Relaxed structures from a DFT study of N on O's site in amorphous In-Ga-Zn oxide (In:Ga:Zn = 2:1:1)

They can include metastable forms and reference structures, such as a clean host or a free molecule. Learned potentials proposed many of the starting structures, and made any amorphous part.

A periodic cell (Ga18In36NO98Zn18, charge -1), relaxed in HSE06:
171
Lattice="13.0742 0 0 0 13.0742 0 0 0 13.0742" pbc="T T T"
Zn 1.481 5.036 0.046
O 0.901 3.103 0.149
In 3.396 9.363 0.129
Zn 12.913 10.45 0.11
O 8.439 6.029 0.17
O 9.368 9.89 0.521
O 2.963 0.456 0.566
In 6.166 1.78 0.552
Zn 7.62 4.351 0.568
O 0.151 6.455 0.642
O 11.02 1.813 0.658
O 8.143 2.424 0.723
O 5.749 7.454 0.684
Zn 2.708 2.488 0.803
Ga 10.659 8.669 0.792
O 2.905 7.482 0.858
Zn 1.673 12.167 1.041
O 12.789 12.33 1.027
O 2.853 4.53 1.337
In 4.367 5.987 1.284
O 12.249 9.294 1.54
O 6.856 11.011 1.502
O 10.169 12.51 1.63
In 12.553 2.902 1.725
O 6.064 4.578 1.723
O 11.27 4.538 1.864
Ga 11.827 6.248 1.861
Zn 1.342 7.481 1.928
O 4.079 10.218 1.886
Zn 8.511 6.844 1.957
In 5.878 9.132 1.981
Zn 8.75 11.128 1.968
In 9.356 1.31 2.097
O 10.394 7.369 2.074
O 5.44 1.339 2.363
In 3.677 0.341 2.787
O 2.421 2.018 2.761
O 7.548 8.295 2.791
O 2.265 11.952 2.879
In 11.819 12.465 2.97
O 12.676 1.36 3.236
O 1.583 8.88 3.196
O 0.639 3.92 3.321
O 8.403 5.39 3.342
O 8.063 0.291 3.382
In 2.769 4.032 3.37
Zn 10.039 4.366 3.375
O 12.875 6.783 3.353
Ga 3.237 9.625 3.448
Ga 6.148 4.78 3.537
O 4.255 5.458 3.528
O 9.994 2.488 3.628
O 4.615 8.396 3.661
In 12.626 9.036 3.674
O 9.123 10.573 3.78
O 12.995 11.117 3.995
In 6.488 1.3 4.211
Ga 7.995 9.249 4.271
Ga 1.112 1.954 4.359
Ga 12.987 5.198 4.458
O 4.689 0.226 4.682
O 6.367 3.319 4.666
Ga 1.62 11.744 4.688
O 11.234 4.904 4.877
O 6.372 6.078 4.876
Ga 8.185 6.223 4.99
O 3.21 10.688 4.996
N 10.817 12.697 5.004
In 11.163 1.672 5.125
In 8.766 12.153 5.105
O 1.815 0.436 5.202
O 2.704 2.931 5.174
In 4.491 6.996 5.171
O 6.67 10.162 5.216
O 8.746 7.916 5.303
O 11.589 9.249 5.5
Zn 5.544 11.771 5.5
O 1.282 5.444 5.621
O 12.947 2.555 5.712
O 7.1 0.108 5.96
Zn 3.549 1.248 5.969
O 2.753 7.974 5.989
In 11.889 11.257 6.088
Zn 2.769 4.372 6.442
O 8.398 5.035 6.378
O 0.835 11.243 6.432
O 4.405 5.378 6.634
In 6.268 4.07 6.661
In 10.391 4.49 6.702
Zn 1.399 7.003 6.728
O 10.12 2.373 6.809
In 10.045 8.605 6.823
In 3.528 9.671 6.826
O 8.901 10.562 6.838
O 4.973 2.334 7.102
O 5.204 8.216 7.109
In 6.816 9.637 7.29
O 5.135 11.12 7.321
O 10.443 6.516 7.398
Zn 6.507 1.037 7.584
In 0.185 2.813 7.738
O 3.199 0.333 7.904
In 1.378 12.363 8.032
O 7.617 2.657 8.107
O 2.129 3.574 8.137
O 8.283 8.155 8.111
O 11.797 4.223 8.185
Zn 8.45 6.177 8.223
O 0.484 6.576 8.278
O 0.127 0.918 8.364
Ga 9.29 1.831 8.355
O 6.604 5.317 8.36
In 4.983 6.564 8.402
O 11.455 8.7 8.431
Zn 9.385 11.525 8.447
O 11.317 11.779 8.398
O 2.808 10.622 8.497
Ga 11.792 6.885 8.59
O 8.563 0.16 8.79
Ga 4.279 12.036 8.765
In 3.747 2.232 8.875
O 5.59 0.302 9.21
O 3.174 6.218 9.299
O 6.649 9.871 9.427
In 1.402 5.14 9.473
O 10.579 2.115 9.716
O 9.01 5.041 9.734
In 11.909 0.23 9.826
Ga 8.223 8.957 9.811
In 11.933 10.141 9.819
O 0.503 11.591 9.769
O 5.066 3.466 9.922
In 7.243 3.841 9.859
Ga 11.409 4.006 10.028
O 9.562 10.221 9.999
O 0.184 3.583 10.174
O 11.662 6.088 10.271
O 5.351 7.305 10.445
In 7.224 0.193 10.478
O 2.703 1.782 10.649
Zn 5.237 9.309 10.622
In 1.991 10.36 10.564
O 3.692 11.798 10.565
O 0.357 8.939 10.73
O 7.801 2.095 11.034
Ga 3.401 6.862 11.025
O 8.273 7.646 11.052
O 3.262 8.73 11.142
Zn 0.927 2.254 11.393
O 1.561 6.055 11.402
In 9.745 6.095 11.499
O 12.783 0.794 11.588
Ga 4.856 4.011 11.64
O 7.677 11.641 11.647
O 10.188 0.112 11.748
O 10.577 4.071 11.702
In 12.893 7.231 11.695
In 3.768 0.418 11.752
O 6.645 4.62 11.822
O 11.667 10.912 11.796
In 9.707 2.204 11.906
In 9.627 11.102 11.947
In 6.664 6.776 12.04
O 4.095 5.57 12.182
O 5.773 0.102 12.421
O 10.972 7.629 12.371
O 5.28 10.015 12.418
O 4.491 2.605 12.752
O 1.77 10.642 12.786
Ga 11.672 0.188 12.948
Ga 6.335 11.411 12.889
